Relaxed structures: InTiF4

Films of InTiF4 with (110) faces were cut to different thicknesses. Each has the bulk's composition, and bare surfaces. Indices refer to the conventional cell of the ordered crystal (P-43m). The in-plane lattice was held at the bulk's, and all atoms relaxed.

The (110) surface of InTiF4 (P-43m), 7.2 Å film, spin-polarized, relaxed in PBEsol (GPAW) (doubtful):
12
Lattice="5.0773 0 0 0 7.1804 0 0 0 19.6271" pbc="T T F"
F 3.849 3.59 6.876
In 2.539 0 8.013
Ti 0.022 3.59 8.175
F 1.148 2.09 8.279
F 1.148 5.091 8.279
F 3.988 3.59 9.721
F 3.988 0 9.906
F 1.148 1.501 11.348
F 1.148 5.68 11.348
Ti 0.022 0 11.452
In 2.539 3.59 11.614
F 3.849 0 12.751
